Relaxed point defects in Sc2Si2O7 (Fd-3m)

Each is one defect in a periodic cell, named by the atoms that it adds and removes. Nearby atoms may have rearranged, and its site needn't be the most stable one. Unless it was free, the lattice is the bulk crystal's, which may come from another functional.

V in place of one Si atom (O112Sc32Si31V, atomic moments summing to 0.9 μB), relaxed in r2SCAN:
176
Lattice="-9.2863 0 9.2863 0 9.2863 9.2863 -9.2863 9.2863 0" pbc="T T T"
Si -2.318 2.323 0.008
Si -6.963 6.968 0.007
O -1.634 1.161 1.161
O -3.48 3.005 1.17
O -6.281 5.806 1.17
O -8.126 7.652 1.161
Si -2.319 0.007 2.323
Si -4.642 2.323 2.324
Sc -0.002 2.32 2.321
Si -6.963 4.644 2.323
Sc -2.326 4.642 2.325
Si -9.279 6.968 2.323
Sc -4.644 6.961 2.325
Sc -6.966 9.284 2.32
O -3.48 1.17 3.006
O -8.117 5.806 3.006
O -3.96 3.484 3.484
O -1.163 3.481 3.481
O -5.802 5.327 3.484
O -8.594 8.132 3.479
O -5.806 8.123 3.481
O -10.441 9.979 3.479
O -3.485 5.801 3.959
O -8.129 10.443 3.954
Si -6.963 2.324 4.644
Sc -2.326 2.325 4.643
Sc -9.287 4.646 4.646
Si -4.644 4.643 4.643
Sc -0.001 4.641 4.639
Si -11.588 6.985 4.637
Sc -6.962 6.961 4.643
Si -2.325 6.962 4.641
Sc -13.927 9.286 4.646
Si -9.287 9.286 4.643
Sc -4.646 9.286 4.64
Si -6.986 11.586 4.648
O -5.803 3.484 5.327
O -10.445 8.128 5.332
O -6.281 1.17 5.807
O -8.117 3.006 5.806
O -3.485 3.958 5.801
O -10.932 5.797 5.796
O -8.124 5.805 5.804
O -5.328 5.801 5.801
O -1.639 5.803 5.803
O -12.777 7.64 5.796
O -3.484 7.647 5.803
O -8.133 8.593 5.806
O -12.768 10.449 5.805
O -9.98 10.439 5.806
O -6.294 10.413 5.794
O -8.161 12.277 5.794
O -5.807 8.115 6.28
O -10.458 12.765 6.28
Si -6.963 0.008 6.969
Si -9.279 2.323 6.968
Sc -4.644 2.325 6.961
Si -11.588 4.637 6.985
Sc -6.962 4.642 6.961
Si -2.325 4.641 6.962
Si -13.935 6.985 6.986
Sc -9.286 6.965 6.965
Si -4.646 6.962 6.962
Sc -0.004 6.962 6.963
Sc -11.608 9.287 6.965
Si -6.969 9.278 6.962
Sc -2.324 9.282 6.963
Si -9.295 11.603 6.962
Sc -4.643 11.586 6.986
Sc -6.988 13.926 6.983
O -12.777 5.796 7.641
O -3.484 5.802 7.647
O -8.126 1.161 7.653
O -8.128 10.445 7.65
O -8.594 3.479 8.132
O -5.806 3.481 8.123
O -10.445 5.332 8.128
O -5.808 6.28 8.116
O -13.241 8.128 8.128
O -10.448 8.125 8.126
O -7.654 8.124 8.125
O -3.957 8.125 8.125
O -1.162 8.125 8.125
O -15.094 9.979 8.133
O -5.805 9.969 8.123
O -10.449 10.919 8.124
O -12.293 12.765 8.115
O -8.604 12.768 8.123
O -5.803 12.77 8.134
O -10.447 14.616 8.125
O -8.134 5.806 8.593
O -12.767 10.439 8.593
O -3.483 10.448 8.603
O -8.124 15.089 8.602
Sc -6.966 2.321 9.285
Sc -13.927 4.646 9.286
Si -9.287 4.643 9.286
Sc -4.647 4.64 9.286
Sc -11.608 6.965 9.288
Si -6.97 6.962 9.278
Sc -2.324 6.963 9.282
Si -13.93 9.286 9.286
Sc -9.287 9.286 9.286
Si -4.644 9.286 9.286
Sc -0.001 9.285 9.286
Si -11.611 11.603 9.278
Sc -6.964 11.609 9.29
Si -9.287 13.929 9.286
O -10.441 3.479 9.979
O -15.094 8.132 9.979
O -5.805 8.123 9.969
O -10.449 12.768 9.968
O -8.129 3.953 10.444
O -12.768 5.805 10.449
O -9.98 5.806 10.44
O -6.295 5.794 10.413
O -8.128 7.65 10.446
O -12.767 8.593 10.44
O -3.483 8.602 10.448
O -17.413 10.446 10.447
O -14.62 10.444 10.444
O -10.923 10.445 10.446
O -8.126 10.447 10.447
O -5.33 10.447 10.447
O -12.779 12.277 10.412
O -8.126 13.242 10.446
O -12.772 15.088 10.437
O -9.971 15.089 10.448
O -10.448 8.124 10.919
O -15.084 12.775 10.931
O -5.804 12.769 10.925
O -10.447 17.412 10.921
Si -6.987 4.648 11.587
Si -9.295 6.962 11.604
Sc -4.646 6.985 11.585
Si -11.611 9.278 11.604
Sc -6.965 9.29 11.609
Si -13.925 11.587 11.587
Sc -9.283 11.609 11.609
Sc -11.589 13.927 11.584
O -8.161 5.794 12.279
O -12.779 10.412 12.278
O -13.163 12.708 12.708
O -15.152 14.698 12.709
O -10.457 6.28 12.766
O -12.293 8.115 12.766
O -8.604 8.124 12.768
O -5.803 8.135 12.771
O -10.45 9.97 12.768
O -15.084 10.931 12.776
O -5.804 10.925 12.769
O -16.928 12.775 12.776
O -10.439 12.771 12.77
O -7.648 12.769 12.769
O -10.414 15.58 12.777
O -12.28 17.445 12.777
O -8.127 10.447 13.243
O -12.709 15.15 13.161
Sc -6.987 6.988 13.932
Si -9.287 9.286 13.929
Sc -11.589 11.587 13.929
V -13.93 13.93 13.929
O -10.448 8.125 14.616
O -15.151 12.708 14.696
O -8.125 8.603 15.09
O -12.771 10.438 15.088
O -9.97 10.449 15.09
O -12.709 13.161 15.15
O -17.421 15.088 15.088
O -14.698 15.15 15.151
O -10.414 12.778 15.58
O -15.082 17.446 15.58
O -10.446 10.921 17.413
O -12.279 12.777 17.446
O -15.081 15.579 17.446
O -16.938 17.412 17.413

Mn in place of one Si atom (MnO56Sc16Si15, charge +3, atomic moments summing to 2 μB), loosely relaxed in r2SCAN:
88
Lattice="0 9.2863 0 -9.2863 0 0 0 0 9.2863" pbc="T T T"
Si -4.647 0 0
Si -2.308 2.312 0
Si -6.978 6.978 0
Sc -2.297 6.969 0.031
Sc -9.283 9.282 0.006
O -1.164 3.482 0.685
O -5.804 8.124 0.689
O -3.487 2.985 1.135
O -6.3 5.8 1.147
O -8.124 1.159 1.158
O -5.335 1.156 1.157
O -1.637 1.158 1.155
O -8.128 3.949 1.154
O -3.484 5.801 1.159
O -0.679 5.803 1.16
O -8.123 7.651 1.163
O -3.482 8.6 1.157
O -5.793 3.487 1.645
O -1.163 8.123 1.633
Sc -9.281 2.313 2.32
Si -4.647 2.296 2.308
Si -6.99 4.624 2.301
Sc -2.3 4.641 2.301
Si -9.285 6.974 2.316
Sc -4.633 7.009 2.289
Sc -6.977 9.283 2.325
Si -2.313 9.285 2.315
O -3.486 1.137 2.992
O -8.134 5.794 2.996
O -3.882 3.427 3.43
O -5.839 5.37 3.42
O -1.162 0.686 3.48
O -5.799 1.644 3.486
O -7.642 3.481 3.481
O -1.15 3.481 3.48
O -1.14 6.289 3.49
O -8.602 8.123 3.486
O -5.803 8.128 3.486
O -2.987 8.135 3.486
O -3.436 5.846 3.915
O -8.129 1.157 3.951
Sc -4.636 -0.001 4.643
Si -0.002 0.001 4.641
Si -6.985 2.301 4.632
Sc -2.294 2.273 4.62
Mn -4.644 4.638 4.636
Sc -0.008 4.643 4.655
Sc -6.994 7.034 4.691
Si -2.302 6.983 4.653
O -1.158 8.13 5.333
O -5.852 3.439 5.364
O -6.298 1.152 5.798
O -3.482 1.158 5.801
O -0.681 1.162 5.801
O -8.14 2.997 5.795
O -8.138 5.809 5.805
O -1.647 5.806 5.804
O -5.408 5.854 5.848
O -3.49 7.639 5.799
O -8.124 8.606 5.804
O -3.453 3.91 5.856
O -1.148 3.489 6.285
O -5.803 8.151 6.294
Sc -2.305 0.002 6.949
Si -6.971 0.005 6.973
Sc -4.642 2.298 6.982
Si -0.003 2.32 6.966
Sc -6.985 4.649 6.978
Si -2.302 4.653 6.977
Si -4.643 6.983 6.974
Sc -0.011 6.963 6.968
O -3.492 5.799 7.641
O -8.125 1.165 7.65
O -5.805 0.691 8.127
O -1.165 1.636 8.121
O -8.603 3.482 8.125
O -5.803 3.487 8.126
O -2.989 3.483 8.141
O -1.16 5.335 8.13
O -7.652 8.13 8.128
O -3.956 8.132 8.127
O -1.164 8.128 8.129
O -5.801 6.299 8.151
O -3.483 1.161 8.6
O -8.124 5.806 8.605
Sc -6.99 2.314 9.257
Sc -4.643 4.647 9.285
Si 0 4.641 9.284

Mn in place of one Si atom (MnO56Sc16Si15, charge +1, atomic moments summing to 2 μB), loosely relaxed in r2SCAN:
88
Lattice="0 9.2863 0 -9.2863 0 0 0 0 9.2863" pbc="T T T"
Sc -9.285 0.001 -0.001
Sc -2.322 6.966 0.011
O -1.16 3.481 0.686
O -5.806 8.127 0.686
O -3.483 2.993 1.145
O -6.294 5.804 1.145
O -8.124 1.163 1.155
O -5.333 1.157 1.154
O -1.633 1.158 1.158
O -8.129 3.954 1.154
O -3.486 5.802 1.163
O -0.689 5.801 1.161
O -8.128 7.654 1.158
O -3.486 8.598 1.161
O -5.802 3.485 1.634
O -1.164 8.123 1.633
Si -4.648 2.308 2.301
Sc -0.007 2.315 2.31
Si -6.98 4.639 2.302
Sc -2.313 4.603 2.273
Sc -4.683 6.975 2.274
Si -0.005 6.967 2.315
Sc -6.972 9.28 2.31
Si -2.319 9.281 2.315
O -3.489 1.14 2.995
O -8.148 5.797 2.995
O -3.897 3.437 3.435
O -5.85 5.39 3.435
O -1.165 0.683 3.484
O -5.805 1.638 3.477
O -7.649 3.482 3.477
O -1.153 3.48 3.478
O -1.154 6.291 3.494
O -8.604 8.122 3.485
O -5.806 8.134 3.479
O -2.996 8.132 3.494
O -8.131 1.156 3.944
O -3.441 5.845 3.934
Sc -4.642 0 4.642
Si 0 0 4.643
Si -6.984 2.303 4.624
Sc -2.312 2.31 4.641
Mn -4.643 4.644 4.642
Sc -0.002 4.646 4.641
Sc -6.977 6.98 4.645
Si -2.302 6.985 4.661
O -1.156 8.132 5.343
O -5.846 3.443 5.352
O -6.291 1.155 5.792
O -3.48 1.152 5.806
O -0.682 1.165 5.801
O -8.132 2.996 5.792
O -3.437 3.897 5.848
O -8.134 5.806 5.806
O -5.39 5.85 5.849
O -1.639 5.805 5.808
O -3.482 7.648 5.808
O -8.121 8.604 5.8
O -1.14 3.489 6.289
O -5.798 8.147 6.29
Si -6.967 0.005 6.97
Sc -2.313 0.008 6.974
Si -9.282 2.319 6.97
Sc -4.606 2.308 7.01
Si -2.307 4.647 6.983
Sc -6.975 4.675 7.005
Sc -9.278 6.968 6.979
Si -4.639 6.98 6.984
O -3.485 5.801 7.649
O -8.123 1.163 7.651
O -5.801 0.689 8.123
O -1.159 1.632 8.126
O -8.597 3.485 8.124
O -5.802 3.484 8.122
O -2.994 3.483 8.139
O -1.157 5.334 8.13
O -5.803 6.292 8.14
O -7.654 8.128 8.126
O -3.952 8.129 8.131
O -1.162 8.124 8.131
O -3.481 1.16 8.6
O -8.128 5.806 8.599
Si -4.644 0 9.285
Sc -6.966 2.323 9.278
Si -2.316 2.316 9.285
Sc -4.644 4.646 9.282
Si 0 4.643 9.285
Si -6.971 6.97 9.285

Mn in place of one Si atom (MnO56Sc16Si15, charge -1, atomic moments summing to 2 μB), loosely relaxed in r2SCAN:
88
Lattice="0 9.2863 0 -9.2863 0 0 0 0 9.2863" pbc="T T T"
Si -4.643 0 -0.001
Sc 0.001 0.001 -0.001
Si 0 4.643 -0.001
Si -6.966 6.967 -0.001
Sc -2.323 6.966 0.006
O -1.151 3.475 0.686
O -5.812 8.136 0.687
O -3.49 2.992 1.132
O -6.295 5.797 1.133
O -3.485 5.803 1.143
O -0.688 5.813 1.15
O -3.474 8.599 1.149
O -8.126 1.161 1.159
O -5.334 1.163 1.162
O -1.63 1.16 1.159
O -8.124 3.952 1.161
O -8.126 7.657 1.16
O -1.161 8.126 1.629
O -5.791 3.495 1.655
Si -2.32 0 2.319
Si -4.629 2.315 2.313
Sc -0.004 2.32 2.319
Sc -2.349 4.643 2.345
Si -6.973 4.656 2.313
Sc -4.645 6.939 2.346
Si 0 6.967 2.319
Sc -6.966 9.283 2.32
O -3.49 1.133 2.989
O -8.153 5.797 2.99
O -3.847 3.422 3.423
O -5.866 5.44 3.422
O -1.151 0.688 3.473
O -5.791 1.655 3.495
O -7.633 3.496 3.494
O -1.144 3.483 3.482
O -1.133 6.295 3.488
O -8.599 8.135 3.474
O -5.803 8.144 3.483
O -2.992 8.153 3.488
O -3.423 5.864 3.847
O -8.124 1.162 3.951
Sc -4.642 0.002 4.641
Si 0 0 4.642
Sc -2.349 2.348 4.643
Mn -4.644 4.643 4.642
Sc 0 4.644 4.641
Sc -6.938 6.941 4.646
Si -2.314 6.972 4.628
Si -6.973 2.314 4.656
O -1.163 8.124 5.334
O -5.864 3.422 5.438
O -6.295 1.134 5.796
O -3.484 1.144 5.802
O -0.688 1.151 5.811
O -8.154 2.992 5.797
O -8.142 5.802 5.802
O -1.654 5.791 5.79
O -3.496 7.631 5.79
O -8.135 8.599 5.811
O -3.422 3.848 5.863
O -5.439 5.865 5.863
O -1.133 3.489 6.294
O -5.797 8.154 6.295
Sc -4.641 2.346 6.941
Sc -6.939 4.641 6.936
Si -6.966 0.001 6.966
Sc -2.321 0.003 6.961
Si -0.001 2.32 6.966
Si -2.314 4.63 6.971
Sc -9.282 6.963 6.966
Si -4.657 6.973 6.972
O -3.496 5.791 7.629
O -8.126 1.16 7.655
O -5.812 0.688 8.135
O -1.161 1.629 8.125
O -8.599 3.474 8.135
O -5.803 3.483 8.142
O -1.162 5.335 8.123
O -7.657 8.127 8.125
O -3.952 8.124 8.123
O -1.161 8.126 8.126
O -2.992 3.49 8.152
O -5.797 6.294 8.153
O -3.475 1.151 8.597
O -8.136 5.813 8.598
Sc -6.966 2.322 9.282
Si -2.32 2.32 9.285
Sc -4.644 4.644 9.285

Mn in place of one Si atom (MnO56Sc16Si15, charge -3, atomic moments summing to 1.9 μB), loosely relaxed in r2SCAN:
88
Lattice="0 9.2863 0 -9.2863 0 0 0 0 9.2863" pbc="T T T"
Si -0.007 4.641 0.002
Si -6.946 6.955 0.005
Sc -2.311 6.991 0.027
Sc -9.23 9.233 0.009
O -1.15 3.469 0.681
O -5.806 8.133 0.677
O -3.507 2.981 1.107
O -6.291 5.792 1.134
O -3.463 5.805 1.124
O -8.137 1.191 1.163
O -5.333 1.158 1.156
O -1.643 1.168 1.176
O -8.129 3.962 1.155
O -0.678 5.817 1.152
O -8.117 7.639 1.163
O -3.467 8.605 1.154
O -5.805 3.49 1.64
O -1.16 8.12 1.635
Si -2.317 0.003 2.328
Si -4.643 2.323 2.288
Sc -0.028 2.32 2.302
Si -6.983 4.653 2.308
Si -9.284 6.96 2.331
Sc -6.964 9.268 2.297
Sc -2.367 4.664 2.401
Sc -4.64 6.916 2.368
O -3.501 1.147 2.987
O -8.151 5.797 2.987
O -3.868 3.447 3.376
O -5.869 5.413 3.417
O -1.154 0.685 3.476
O -5.795 1.683 3.489
O -7.646 3.492 3.48
O -1.132 3.466 3.487
O -1.144 6.289 3.493
O -8.613 8.135 3.472
O -5.806 8.134 3.488
O -2.984 8.164 3.493
O -3.442 5.895 3.87
O -8.13 1.161 3.955
Sc -4.69 0.084 4.607
Si -7.003 2.326 4.64
Sc -2.416 2.367 4.617
Mn -4.643 4.631 4.645
Sc -6.904 6.898 4.636
Si -2.318 6.991 4.645
Si -0.001 9.284 4.649
Sc -0.044 4.635 4.689
O -1.153 8.119 5.333
O -5.91 3.446 5.418
O -6.299 1.148 5.786
O -3.446 1.11 5.823
O -0.674 1.138 5.825
O -8.174 2.984 5.79
O -8.158 5.8 5.791
O -1.666 5.774 5.783
O -3.474 7.625 5.816
O -8.125 8.605 5.818
O -3.422 3.849 5.869
O -5.423 5.884 5.854
O -1.13 3.496 6.306
O -5.786 8.164 6.303
Sc -4.673 2.359 6.862
Sc -6.92 4.657 6.938
Si -6.954 0 6.961
Si -0.007 2.309 6.967
Si -2.309 4.63 6.979
Sc -9.23 6.973 7.015
Si -4.646 6.984 6.968
Sc -2.32 9.283 6.974
O -3.499 5.78 7.627
O -8.11 1.162 7.651
O -5.808 0.684 8.13
O -1.158 1.637 8.126
O -8.6 3.47 8.137
O -1.158 5.337 8.126
O -5.79 6.289 8.146
O -7.634 8.12 8.127
O -3.952 8.113 8.138
O -1.173 8.13 8.123
O -5.791 3.469 8.152
O -2.981 3.495 8.156
O -3.461 1.135 8.607
O -8.129 5.811 8.61
Si -4.637 0.002 9.28
Sc -6.977 2.326 9.274
Si -2.316 2.31 9.28
Sc -4.6 4.617 9.273

Mn in place of one Si atom (MnO56Sc16Si15, charge -2, atomic moments summing to 4.8 μB), loosely relaxed in r2SCAN:
88
Lattice="0 9.2863 0 -9.2863 0 0 0 0 9.2863" pbc="T T T"
Sc -6.962 2.33 0.003
Si -0.001 4.643 -0.001
O -1.144 3.469 0.69
O -5.818 8.143 0.691
O -3.506 2.973 1.101
O -6.313 5.782 1.103
O -3.482 5.804 1.125
O -0.691 5.818 1.142
O -3.47 8.595 1.143
O -8.128 1.158 1.158
O -5.342 1.163 1.162
O -1.627 1.161 1.159
O -8.123 3.946 1.161
O -8.127 7.66 1.158
O -1.159 8.128 1.626
O -5.782 3.505 1.67
Si -2.32 0 2.318
Si -4.614 2.309 2.308
Sc -0.01 2.319 2.323
Si -6.979 4.673 2.309
Si -0.001 6.966 2.319
Sc -6.965 9.279 2.321
Sc -2.355 4.648 2.359
Sc -4.645 6.926 2.358
O -3.505 1.103 2.971
O -8.184 5.783 2.971
O -3.767 3.376 3.374
O -5.912 5.518 3.375
O -1.143 0.692 3.467
O -5.779 1.67 3.507
O -7.616 3.506 3.505
O -1.128 3.482 3.483
O -1.103 6.313 3.503
O -8.594 8.143 3.468
O -5.804 8.16 3.482
O -2.973 8.186 3.503
O -3.375 5.913 3.764
O -8.124 1.162 3.946
Sc -4.64 0.002 4.639
Si 0 -0.001 4.642
Sc -2.361 2.363 4.644
Mn -4.643 4.643 4.643
Sc -0.001 4.641 4.643
Sc -6.925 6.927 4.644
Si -2.309 6.978 4.613
Si -6.978 2.309 4.672
O -1.163 8.124 5.339
O -5.913 3.375 5.521
O -6.314 1.103 5.782
O -3.482 1.128 5.802
O -0.692 1.143 5.817
O -8.185 2.973 5.781
O -8.16 5.804 5.802
O -1.67 5.779 5.778
O -3.506 7.616 5.78
O -8.143 8.594 5.817
O -3.376 3.767 5.911
O -5.518 5.911 5.911
O -1.103 3.504 6.313
O -5.783 8.183 6.313
Sc -4.649 2.354 6.926
Sc -6.927 4.642 6.927
Si -6.966 0 6.965
Sc -2.32 0.009 6.961
Si 0 2.32 6.966
Si -2.309 4.614 6.977
Sc -9.281 6.963 6.963
Si -4.673 6.979 6.976
O -3.505 5.782 7.615
O -8.128 1.158 7.659
O -5.818 0.691 8.142
O -1.161 1.627 8.125
O -8.595 3.469 8.142
O -1.162 5.342 8.122
O -7.661 8.126 8.126
O -3.946 8.123 8.123
O -1.158 8.128 8.126
O -5.804 3.482 8.16
O -2.973 3.506 8.184
O -5.782 6.313 8.182
O -3.47 1.144 8.594
O -8.143 5.818 8.594
Si -4.643 0.001 9.285
Si -2.321 2.321 9.285
Sc -4.638 4.64 9.285
Si -6.964 6.964 9.285
Sc -2.33 6.963 9.284
Sc -9.283 9.285 9.285

Mn in place of one Si atom (MnO56Sc16Si15, atomic moments summing to 2.9 μB), loosely relaxed in r2SCAN:
88
Lattice="0 9.2863 0 -9.2863 0 0 0 0 9.2863" pbc="T T T"
Si -4.643 0 -0.001
Si 0 4.643 -0.001
Sc -2.318 6.971 0.01
O -1.159 3.481 0.686
O -5.806 8.128 0.686
O -3.487 2.998 1.146
O -6.289 5.8 1.145
O -8.126 1.161 1.159
O -5.335 1.158 1.156
O -1.633 1.16 1.159
O -8.129 3.951 1.156
O -3.483 5.804 1.154
O -0.686 5.807 1.156
O -8.127 7.653 1.159
O -3.48 8.601 1.157
O -5.799 3.488 1.644
O -1.161 8.125 1.634
Si -2.32 0 2.32
Si -4.645 2.305 2.305
Sc -0.001 2.317 2.322
Si -6.982 4.642 2.305
Sc -2.316 4.635 2.306
Sc -4.651 6.97 2.309
Si -0.001 6.966 2.32
Sc -6.969 9.285 2.321
O -3.488 1.145 2.996
O -8.142 5.798 2.996
O -3.89 3.437 3.436
O -5.85 5.396 3.436
O -1.158 0.687 3.48
O -5.801 1.643 3.485
O -7.644 3.486 3.485
O -1.154 3.482 3.481
O -1.144 6.29 3.488
O -8.6 8.129 3.48
O -5.805 8.132 3.482
O -2.997 8.143 3.488
O -8.129 1.157 3.95
O -3.438 5.849 3.889
Sc -4.642 0 4.642
Si 0 0 4.643
Si -6.98 2.306 4.644
Sc -2.315 2.315 4.642
Mn -4.643 4.644 4.642
Sc -0.002 4.646 4.641
Sc -6.973 6.975 4.645
Si -2.306 6.98 4.641
O -1.158 8.13 5.336
O -5.849 3.438 5.395
O -6.29 1.145 5.798
O -3.481 1.154 5.803
O -0.686 1.157 5.805
O -8.142 2.997 5.798
O -3.437 3.891 5.848
O -8.132 5.805 5.803
O -5.396 5.85 5.848
O -1.644 5.801 5.8
O -3.486 7.643 5.799
O -8.129 8.599 5.805
O -1.145 3.488 6.289
O -5.799 8.141 6.289
Si -6.966 0 6.965
Sc -2.317 0.002 6.962
Sc -4.637 2.312 6.977
Si 0 2.321 6.965
Sc -6.973 4.646 6.973
Si -2.304 4.644 6.98
Sc -9.285 6.965 6.966
Si -4.642 6.982 6.98
O -3.489 5.798 7.64
O -8.125 1.161 7.651
O -5.807 0.686 8.128
O -1.16 1.633 8.125
O -8.601 3.48 8.129
O -5.804 3.482 8.131
O -2.998 3.487 8.139
O -1.158 5.336 8.129
O -5.799 6.289 8.14
O -7.654 8.127 8.125
O -3.951 8.129 8.129
O -1.161 8.126 8.127
O -3.481 1.159 8.599
O -8.128 5.806 8.599
Sc 0.001 0.002 9.285
Sc -6.97 2.318 9.279
Si -2.319 2.319 9.285
Sc -4.643 4.646 9.283
Si -6.968 6.968 9.285

Mn in place of one Si atom (MnO56Sc16Si15, charge +2, atomic moments summing to 1.1 μB), loosely relaxed in r2SCAN:
88
Lattice="0 9.2863 0 -9.2863 0 0 0 0 9.2863" pbc="T T T"
Sc -9.285 0.001 0
Si 0 4.642 -0.001
Sc -2.313 6.975 0.025
O -1.162 3.48 0.686
O -5.806 8.124 0.687
O -3.483 2.991 1.142
O -6.296 5.802 1.141
O -8.125 1.161 1.156
O -5.332 1.158 1.156
O -1.637 1.158 1.158
O -8.127 3.954 1.156
O -3.487 5.8 1.16
O -0.687 5.806 1.159
O -8.127 7.649 1.159
O -3.481 8.599 1.16
O -5.795 3.49 1.644
O -1.163 8.123 1.637
Sc -6.968 0.005 2.321
Sc -9.278 2.319 2.321
Si -4.647 2.301 2.307
Si -6.985 4.638 2.308
Sc -2.307 4.627 2.292
Sc -4.651 6.985 2.295
Si 0 6.967 2.319
Si -2.319 9.285 2.318
O -3.486 1.142 2.995
O -8.144 5.798 2.994
O -3.891 3.436 3.433
O -5.846 5.389 3.432
O -1.162 0.686 3.482
O -5.801 1.645 3.483
O -7.64 3.483 3.481
O -1.154 3.481 3.481
O -1.146 6.291 3.493
O -8.601 8.125 3.482
O -5.804 8.133 3.483
O -2.994 8.138 3.491
O -8.128 1.157 3.95
O -3.439 5.848 3.921
Sc -4.642 0 4.643
Si -0.001 0 4.642
Si -6.981 2.304 4.634
Sc -2.303 2.292 4.633
Mn -4.643 4.645 4.642
Sc 0 4.645 4.641
Sc -6.989 6.998 4.654
Si -2.304 6.984 4.651
O -1.158 8.13 5.336
O -5.847 3.44 5.365
O -6.293 1.149 5.795
O -3.483 1.155 5.802
O -0.684 1.161 5.804
O -8.14 2.995 5.793
O -8.134 5.805 5.803
O -1.647 5.804 5.804
O -3.486 7.641 5.801
O -8.123 8.602 5.802
O -3.44 3.898 5.852
O -5.395 5.85 5.852
O -1.144 3.489 6.289
O -5.801 8.144 6.29
Si -6.967 0.002 6.967
Sc -2.317 0.001 6.962
Sc -4.638 2.298 6.986
Si -0.001 2.32 6.966
Si -2.302 4.647 6.977
Sc -6.984 4.651 6.983
Si -4.64 6.986 6.978
Sc -0.006 6.963 6.966
O -8.125 1.163 7.648
O -3.491 5.796 7.64
O -5.806 0.688 8.125
O -1.161 1.637 8.125
O -8.599 3.481 8.126
O -5.802 3.486 8.125
O -2.992 3.485 8.143
O -1.16 5.334 8.128
O -5.803 6.295 8.143
O -7.65 8.128 8.126
O -3.954 8.128 8.129
O -1.162 8.126 8.13
O -3.481 1.162 8.598
O -8.126 5.806 8.599
Si -4.644 0 9.285
Sc -6.975 2.312 9.265
Si -2.312 2.312 9.285
Sc -4.644 4.644 9.285
Si -6.975 6.975 9.285
